Relaxed structures from a DFT study of one Ta atom on free-standing monolayer 1H-MoS2 with a 21.8° tilt boundary of pentagons and heptagons, with Mo-Mo bonds

They can include metastable forms and reference structures, such as a clean host or a free molecule. Learned potentials proposed many of the starting structures, and made any amorphous part.

A slab (Mo40S80Ta, net moment 1 μB), relaxed in r2SCAN+rVV10:
121
Lattice="16.932 0 0 0 20.971 0 0 0 17" pbc="T T F"
S 13.249 9.427 6.42
S 13.249 11.499 6.422
S 2.405 7.41 6.536
S 10.828 7.402 6.536
S 4.835 9.43 6.476
S 1.907 10.476 6.534
S 10.343 10.479 6.526
S 4.834 11.531 6.476
S 2.405 13.548 6.527
S 10.819 13.556 6.535
S 8.443 5.429 6.618
S 16.92 5.483 6.611
S 5.463 6.431 6.594
S 13.906 6.516 6.592
S 7.87 8.686 6.606
S 16.351 8.688 6.576
S 7.866 12.276 6.608
S 16.351 12.257 6.567
S 13.892 14.409 6.577
S 5.46 14.538 6.591
S 8.432 15.541 6.627
S 16.92 15.461 6.574
S 3.01 16.567 6.634
S 14.461 17.518 6.609
S 0.61 18.648 6.63
S 3.587 1.43 6.665
S 12.18 1.392 6.747
S 9.036 2.231 6.686
S 0.521 2.315 6.712
S 6.093 3.265 6.689
S 14.558 3.354 6.727
S 3.001 4.398 6.653
S 11.463 4.386 6.67
S 11.431 16.574 6.674
S 6.093 17.719 6.694
S 9.049 18.758 6.72
S 3.579 19.562 6.68
S 6.556 0.001 6.756
S 12.171 19.572 6.77
S 15.16 20.948 7.07
Mo 0.61 7.237 8.132
Mo 9.051 7.2 8.139
Mo 6.082 8.182 8.125
Mo 14.576 8.281 8.108
Mo 3.013 9.069 8.11
Mo 11.446 9.071 8.106
Mo 0.118 10.478 8.094
Mo 8.606 10.479 8.108
Mo 3.01 11.893 8.106
Mo 11.448 11.887 8.104
Mo 14.574 12.657 8.099
Mo 6.075 12.785 8.125
Mo 0.604 13.721 8.118
Mo 9.045 13.761 8.141
Mo 3.621 14.838 8.148
Mo 15.128 15.754 8.136
Mo 7.245 1.816 8.25
Mo 4.26 3.096 8.234
Mo 1.174 4.145 8.216
Mo 9.628 4.087 8.214
Mo 6.667 5.069 8.182
Mo 15.128 5.187 8.181
Mo 3.629 6.127 8.159
Mo 12.07 6.152 8.158
Mo 12.062 14.807 8.153
Mo 6.654 15.903 8.183
Mo 1.15 16.814 8.164
Mo 9.612 16.879 8.229
Mo 4.248 17.877 8.227
Mo 15.722 18.811 8.173
Mo 4.651 0.008 8.278
Mo 1.889 1.186 8.297
Mo 10.418 1.151 8.308
Mo 12.737 3.142 8.278
Mo 12.725 17.811 8.268
Mo 7.244 19.165 8.266
Mo 1.862 19.815 8.303
Mo 13.186 0.023 8.449
Mo 15.729 2.026 8.36
Mo 10.439 19.793 8.363
S 7.867 8.718 9.636
S 16.341 8.726 9.638
S 7.86 12.242 9.635
S 16.343 12.232 9.631
S 8.435 5.5 9.734
S 16.918 5.572 9.734
S 5.461 6.484 9.713
S 13.907 6.593 9.695
S 2.396 7.46 9.726
S 10.827 7.459 9.726
S 1.895 10.481 9.664
S 10.348 10.48 9.679
S 2.389 13.506 9.715
S 10.826 13.5 9.726
S 13.911 14.356 9.673
S 5.446 14.485 9.71
S 16.909 15.395 9.704
S 8.417 15.458 9.738
S 2.981 16.497 9.725
S 6.573 0.007 9.777
S 9 2.318 9.826
S 6.098 3.329 9.755
S 14.54 3.555 9.806
S 3.012 4.474 9.751
S 11.441 4.494 9.761
S 4.822 9.437 9.758
S 13.249 9.437 9.782
S 4.817 11.529 9.755
S 13.251 11.502 9.774
S 11.423 16.466 9.757
S 14.486 17.401 9.795
S 6.08 17.646 9.756
S 3.631 1.47 9.88
S 12.063 1.519 9.941
S 0.593 2.439 9.866
S 0.564 18.593 9.9
S 8.989 18.64 9.857
S 3.621 19.513 9.864
S 12.17 19.472 9.991
S 14.923 0.692 10.286
Ta 15.406 19.489 10.58

A slab (Mo40S80Ta, net moment 3 μB), relaxed in r2SCAN+rVV10:
121
Lattice="16.932 0 0 0 20.971 0 0 0 17" pbc="T T F"
S 4.835 9.434 6.792
S 13.265 9.447 6.775
S 4.836 11.531 6.79
S 13.265 11.521 6.772
S 2.397 13.535 6.847
S 3.601 1.429 6.881
S 12.169 1.427 6.913
S 9.027 2.256 6.92
S 0.492 2.426 6.92
S 6.095 3.282 6.94
S 2.995 4.432 6.92
S 11.47 4.41 6.946
S 8.449 5.452 6.903
S 16.917 5.517 6.928
S 5.466 6.45 6.887
S 13.922 6.521 6.925
S 2.396 7.433 6.853
S 10.846 7.418 6.859
S 7.882 8.7 6.924
S 16.347 8.706 6.916
S 1.901 10.484 6.871
S 10.363 10.484 6.861
S 7.884 12.27 6.919
S 16.348 12.261 6.912
S 10.847 13.551 6.852
S 13.923 14.448 6.917
S 5.467 14.518 6.88
S 8.45 15.519 6.895
S 16.918 15.452 6.92
S 2.996 16.539 6.912
S 11.471 16.562 6.937
S 6.095 17.69 6.933
S 0.493 18.547 6.914
S 9.027 18.717 6.913
S 3.602 19.544 6.877
S 12.17 19.547 6.909
S 6.529 0.002 6.99
S 14.569 3.369 6.971
S 14.569 17.603 6.964
S 15.197 0.002 7.145
Mo 9.06 7.202 8.449
Mo 6.089 8.186 8.436
Mo 3.019 9.075 8.436
Mo 11.458 9.075 8.445
Mo 0.118 10.485 8.44
Mo 8.619 10.487 8.434
Mo 3.02 11.895 8.433
Mo 11.458 11.896 8.441
Mo 14.585 12.694 8.449
Mo 6.091 12.783 8.43
Mo 9.061 13.77 8.442
Mo 3.634 14.833 8.445
Mo 6.67 15.901 8.45
Mo 4.6 0 8.501
Mo 13.195 0 8.539
Mo 10.434 1.165 8.508
Mo 1.807 1.324 8.492
Mo 7.239 1.81 8.485
Mo 4.253 3.096 8.472
Mo 12.759 3.119 8.51
Mo 9.627 4.081 8.478
Mo 1.182 4.163 8.499
Mo 6.669 5.069 8.458
Mo 15.131 5.153 8.495
Mo 3.634 6.137 8.453
Mo 12.079 6.145 8.469
Mo 0.61 7.254 8.46
Mo 14.584 8.277 8.455
Mo 0.611 13.716 8.454
Mo 12.08 14.827 8.461
Mo 15.132 15.818 8.487
Mo 1.182 16.807 8.491
Mo 9.628 16.89 8.47
Mo 4.253 17.874 8.466
Mo 12.759 17.852 8.503
Mo 7.239 19.16 8.48
Mo 1.807 19.647 8.488
Mo 10.434 19.806 8.503
Mo 15.734 1.993 8.582
Mo 15.734 18.978 8.577
S 7.876 12.262 9.948
S 6.093 3.306 10.004
S 11.451 4.443 10.025
S 3.031 4.468 10.022
S 8.438 5.478 10.017
S 16.919 5.568 10.04
S 5.471 6.473 10.007
S 13.912 6.557 10.019
S 10.833 7.441 10.047
S 2.409 7.455 10.044
S 7.874 8.714 9.951
S 16.349 8.729 9.983
S 1.908 10.487 9.998
S 10.354 10.487 10.015
S 16.349 12.245 9.979
S 2.41 13.517 10.037
S 10.834 13.533 10.041
S 13.912 14.415 10.012
S 5.471 14.498 9.999
S 16.919 15.402 10.032
S 8.439 15.494 10.009
S 3.031 16.502 10.014
S 11.451 16.527 10.017
S 6.094 17.663 9.996
S 6.542 20.969 9.99
S 15.126 -0.002 10.115
S 3.579 1.478 10.09
S 12.13 1.452 10.124
S 9.009 2.283 10.059
S 14.531 3.438 10.082
S 4.836 9.439 10.074
S 13.257 9.452 10.122
S 4.839 11.533 10.071
S 13.257 11.522 10.119
S 14.531 17.532 10.075
S 9.01 18.686 10.053
S 3.578 19.489 10.086
S 12.129 19.517 10.12
Ta 0.551 -0.002 10.201
S 0.499 2.495 10.228
S 0.499 18.473 10.221

A slab (Mo40S80Ta, net moment 3 μB), relaxed in r2SCAN+rVV10:
121
Lattice="16.932 0 0 0 20.971 0 0 0 17" pbc="T T F"
S 3.881 1.439 6.832
S 13.269 9.451 6.823
S 13.27 11.52 6.828
S 3.881 19.529 6.834
S 12.033 1.46 6.901
S 9.022 2.37 6.903
S 14.434 3.452 6.876
S 11.427 4.47 6.945
S 8.441 5.533 6.935
S 5.426 6.486 6.935
S 2.365 7.411 6.904
S 10.837 7.456 6.9
S 4.787 9.433 6.854
S 1.871 10.487 6.934
S 10.355 10.488 6.924
S 4.792 11.531 6.859
S 10.84 13.519 6.906
S 2.368 13.56 6.909
S 5.429 14.482 6.942
S 8.444 15.441 6.941
S 14.435 17.517 6.881
S 9.023 18.601 6.907
S 12.033 19.51 6.904
S 6.814 -0.001 7.014
S 14.94 -0.001 6.98
S 0.506 2.053 7
S 6.156 3.391 6.95
S 2.993 4.385 6.956
S 16.926 5.399 6.961
S 13.917 6.543 6.956
S 7.847 8.732 6.984
S 16.355 8.677 6.973
S 7.853 12.247 6.985
S 16.356 12.296 6.975
S 13.92 14.429 6.962
S 16.928 15.572 6.967
S 11.429 16.502 6.951
S 2.996 16.583 6.962
S 6.157 17.578 6.955
S 0.506 18.916 7.003
Mo 4.916 0 8.504
Mo 13.027 0 8.504
Ta 16.918 0 8.505
Mo 2.321 1.183 8.504
Mo 10.315 1.182 8.502
Mo 7.324 1.925 8.501
Mo 15.416 2.084 8.502
Mo 4.363 3.137 8.501
Mo 12.673 3.142 8.5
Mo 1.185 3.989 8.5
Mo 9.616 4.141 8.499
Mo 6.679 5.142 8.498
Mo 15.091 5.114 8.499
Mo 3.594 6.109 8.498
Mo 12.067 6.166 8.498
Mo 0.592 7.172 8.498
Mo 9.055 7.248 8.498
Mo 6.05 8.203 8.497
Mo 14.585 8.273 8.498
Mo 2.971 9.062 8.498
Mo 11.464 9.085 8.499
Mo 0.101 10.486 8.5
Mo 8.606 10.491 8.5
Mo 2.975 11.907 8.501
Mo 11.465 11.887 8.502
Mo 14.586 12.697 8.503
Mo 6.056 12.761 8.502
Mo 9.058 13.727 8.503
Mo 0.594 13.798 8.503
Mo 12.069 14.806 8.504
Mo 3.597 14.86 8.504
Mo 6.681 15.829 8.504
Mo 15.094 15.857 8.505
Mo 9.618 16.832 8.505
Mo 1.187 16.98 8.505
Mo 4.364 17.834 8.505
Mo 12.674 17.83 8.505
Mo 15.417 18.887 8.505
Mo 7.324 19.046 8.505
Mo 2.321 19.787 8.506
Mo 10.315 19.791 8.505
S 6.816 0.001 9.993
S 14.94 0.001 10.028
S 0.505 2.056 10.005
S 6.157 3.394 10.05
S 2.993 4.388 10.043
S 16.925 5.401 10.037
S 13.917 6.544 10.041
S 7.846 8.73 10.012
S 16.354 8.676 10.025
S 7.852 12.244 10.017
S 16.356 12.293 10.028
S 13.92 14.426 10.046
S 16.928 15.57 10.043
S 2.996 16.582 10.048
S 0.506 18.916 10.008
S 12.032 1.463 10.103
S 9.022 2.373 10.099
S 14.434 3.455 10.125
S 11.426 4.472 10.053
S 8.441 5.534 10.061
S 5.426 6.486 10.061
S 2.365 7.411 10.092
S 10.837 7.455 10.095
S 4.787 9.432 10.14
S 1.872 10.484 10.066
S 10.355 10.485 10.075
S 4.792 11.53 10.143
S 10.84 13.516 10.101
S 2.369 13.557 10.096
S 5.43 14.479 10.064
S 8.443 15.44 10.067
S 11.429 16.5 10.059
S 14.435 17.517 10.13
S 6.157 17.578 10.055
S 9.023 18.601 10.103
S 12.033 19.511 10.106
S 3.882 1.443 10.175
S 13.268 9.45 10.173
S 13.27 11.518 10.177
S 3.883 19.53 10.177

A slab (Mo40S80Ta, net moment 3 μB), relaxed in r2SCAN+rVV10:
121
Lattice="16.932 0 0 0 20.971 0 0 0 17" pbc="T T F"
S 13.256 9.436 6.523
S 13.264 11.506 6.505
S 2.397 7.409 6.649
S 10.823 7.413 6.636
S 4.837 9.403 6.566
S 1.929 10.464 6.632
S 10.359 10.485 6.615
S 4.876 11.501 6.556
S 2.45 13.509 6.599
S 10.854 13.56 6.608
S 13.911 14.38 6.639
S 0.035 15.411 6.645
S 14.494 17.479 6.636
S 0.653 18.5 6.619
S 9.014 2.254 6.744
S 8.43 5.444 6.707
S 5.447 6.425 6.686
S 13.899 6.546 6.713
S 7.866 8.705 6.702
S 16.357 8.697 6.688
S 16.373 12.233 6.652
S 7.912 12.286 6.678
S 5.516 14.501 6.652
S 8.483 15.544 6.681
S 3.06 16.501 6.671
S 11.491 16.593 6.748
S 6.137 17.7 6.723
S 3.586 19.537 6.689
S 6.524 0.005 6.802
S 3.483 1.435 6.782
S 0.487 2.402 6.843
S 6.054 3.269 6.761
S 14.529 3.424 6.842
S 2.975 4.413 6.768
S 11.46 4.403 6.779
S 16.912 5.508 6.755
S 9.081 18.751 6.752
S 12.261 19.602 6.849
S 12.21 1.419 6.852
S 15.281 20.959 7.38
Mo 9.044 7.215 8.232
Mo 6.08 8.166 8.22
Mo 14.576 8.31 8.223
Mo 3.027 9.062 8.214
Mo 11.449 9.081 8.205
Mo 0.141 10.479 8.195
Mo 8.623 10.511 8.195
Mo 3.054 11.875 8.192
Mo 11.465 11.896 8.19
Mo 14.596 12.653 8.183
Mo 6.125 12.759 8.198
Mo 0.65 13.688 8.191
Mo 9.082 13.778 8.211
Mo 3.681 14.804 8.209
Mo 12.099 14.809 8.222
Mo 15.147 15.721 8.189
Mo 6.699 15.896 8.231
Mo 1.239 16.771 8.229
Mo 4.282 17.851 8.245
Mo 15.863 18.653 8.225
Mo 7.214 1.815 8.303
Mo 4.231 3.09 8.324
Mo 9.606 4.093 8.297
Mo 6.649 5.065 8.266
Mo 15.108 5.233 8.319
Mo 3.626 6.131 8.27
Mo 12.054 6.173 8.269
Mo 0.611 7.262 8.258
Mo 9.652 16.893 8.28
Mo 12.811 17.824 8.337
Mo 7.261 19.166 8.294
Mo 1.844 19.683 8.32
Mo 4.604 20.958 8.323
Mo 1.766 1.218 8.436
Mo 10.4 1.166 8.355
Mo 12.728 3.172 8.401
Mo 1.169 4.177 8.365
Mo 10.471 19.795 8.382
Mo 15.692 2.179 8.539
Mo 13.171 0.065 8.59
Ta 16.581 20.713 9.51
S 7.864 8.741 9.724
S 16.366 12.235 9.72
S 7.904 12.269 9.72
S 6.083 3.312 9.831
S 8.417 5.504 9.818
S 5.466 6.476 9.815
S 13.881 6.642 9.818
S 2.407 7.47 9.844
S 10.807 7.479 9.83
S 16.345 8.758 9.755
S 1.923 10.489 9.762
S 10.358 10.501 9.771
S 4.866 11.516 9.84
S 2.438 13.495 9.791
S 10.855 13.523 9.802
S 13.939 14.362 9.751
S 5.506 14.472 9.769
S 0.014 15.368 9.753
S 8.459 15.483 9.799
S 3.059 16.467 9.779
S 11.483 16.488 9.815
S 14.62 17.399 9.816
S 6.112 17.645 9.786
S 6.544 20.963 9.811
S 3.595 1.451 9.937
S 8.965 2.306 9.881
S 3.029 4.482 9.87
S 11.402 4.513 9.864
S 16.909 5.618 9.871
S 4.837 9.425 9.856
S 13.246 9.468 9.886
S 13.263 11.532 9.872
S 9.015 18.666 9.887
S 3.617 19.451 9.877
S 11.979 1.535 10.036
S 14.491 3.643 9.979
S 0.579 18.508 10.021
S 12.16 19.459 10.032
S 0.574 2.507 10.069
S 14.743 0.721 10.495
